Relaxed surfaces of CaNa2Mo6Se8 (P1)

Miller indices refer to the conventional cell with roughly a = 7.3 Å, b = 7.2 Å, c = 7.3 Å, alpha = 94.0°, beta = 94.5°, gamma = 93.0°. A slab's termination, or an adsorbate's site, needn't be the most stable one. Unless it was free, the lattice is the bulk crystal's, which may come from another functional.

A (11-1) slab (3 Ca, 18 Mo, 6 Na and 24 Se atoms), relaxed in r2SCAN with the first 23 atoms held:
51
Lattice="9.5166 0 0 -4.0297 8.7645 0 0 0 29.9113" pbc="T T F"
Mo 5.119 1.894 11.985
Se -0.447 4.964 11.999
Se 2.571 2.533 12.356
Se 2.847 6.363 13.045
Se 5.859 3.855 13.424
Mo 0.28 6.987 13.419
Se -2.207 7.543 13.862
Mo 1.192 4.562 13.981
Na 7.768 0.492 14.105
Mo -1.323 5.146 14.417
Se 5.024 0.293 14.831
Ca 2.321 1.485 14.917
Na 5.072 5.834 14.987
Se -0.401 2.751 15.089
Mo 1.908 6.642 15.484
Mo -0.594 7.225 15.908
Se 2.815 4.236 15.969
Mo 0.312 4.808 16.474
Se 4.263 7.878 16.487
Se -2.236 5.447 16.845
Se 2.07 0.513 17.534
Mo -0.498 1.136 17.908
Se 1.052 6.769 17.913
Se 4.364 2.217 7.542
Se 7.548 3.673 8.531
Mo 5.062 4.183 9.043
Se 2.557 4.725 9.448
Mo 5.971 1.848 9.486
Na -1.098 6.358 9.45
Mo 3.536 2.356 9.95
Na 0.319 2.863 10.214
Se 0.367 8.682 10.421
Se 5.74 6.23 10.501
Ca 3.058 7.41 10.454
Mo 6.722 3.818 11.033
Se 7.654 1.371 11.415
Mo 4.184 4.37 11.519
Mo 5.951 7.426 18.398
Se 6.484 1.649 18.451
Na 2.984 3.326 18.618
Mo 3.394 7.979 18.895
Se 0.237 3.122 19.442
Ca 7.105 4.381 19.436
Se 4.41 5.596 19.457
Na 0.334 8.709 19.847
Mo 1.103 0.689 19.946
Mo 8.173 1.203 20.403
Se -1.971 7.08 20.469
Mo 5.068 7.648 20.878
Se 2.622 8.157 21.385
Se 0.276 0.862 22.344
